Relaxed structures from a DFT study of a free-standing (10-10) film of 6 cation layers cut from wurtzite (P63mc) GaN; 2×1 cell, with 2 HF taken up on each face per 33 Å² cell

They can include metastable forms, forms that only their symmetry keeps from distorting, and reference structures, such as a clean host or a free molecule. Many lattices were held, and may come from another functional. Learned potentials proposed many of the starting structures, and made any amorphous part.

A film (4 F, 24 Ga, 4 H and 24 N atoms), relaxed in r2SCAN+rVV10:
56
Lattice="6.3693 0 0 0 5.1883 0 0 0 31.9" pbc="T T F"
F 3.182 4.384 7.016
F 6.367 4.385 7.016
H 3.182 2.305 7.667
H 6.366 2.305 7.667
N 3.182 1.921 8.62
N 6.367 1.921 8.62
Ga 3.183 5.165 8.612
Ga 6.368 5.165 8.612
Ga 1.59 2.615 9.501
Ga 4.775 2.615 9.501
N 1.591 4.551 9.54
N 4.775 4.551 9.54
N 1.589 1.963 11.339
N 4.774 1.963 11.339
Ga 1.59 0.008 11.367
Ga 4.775 0.008 11.367
Ga 3.182 2.603 12.266
Ga 6.366 2.603 12.266
N 3.182 4.556 12.285
N 6.367 4.556 12.285
Ga 3.182 0.007 14.119
Ga 6.366 0.007 14.119
N 3.181 1.961 14.105
N 6.366 1.961 14.105
Ga 1.589 2.601 15.025
Ga 4.773 2.601 15.025
N 1.589 4.555 15.037
N 4.774 4.555 15.037
Ga 1.588 0.007 16.874
Ga 4.773 0.007 16.874
N 1.588 1.961 16.862
N 4.773 1.961 16.862
Ga 3.18 2.602 17.78
Ga 6.365 2.602 17.78
N 3.18 4.556 17.794
N 6.365 4.556 17.794
Ga 3.179 0.009 19.633
Ga 6.364 0.009 19.633
N 3.18 1.963 19.614
N 6.364 1.963 19.614
Ga 1.587 2.602 20.532
Ga 4.772 2.602 20.532
N 1.587 4.557 20.56
N 4.772 4.557 20.56
Ga 1.587 0.022 22.398
Ga 4.771 0.022 22.398
N 1.587 1.958 22.359
N 4.771 1.958 22.359
Ga 3.179 2.572 23.286
Ga 6.364 2.572 23.286
N 3.179 4.517 23.279
N 6.364 4.517 23.279
H 3.179 4.9 24.232
H 6.363 4.9 24.232
F 3.178 1.795 24.884
F 6.363 1.795 24.884
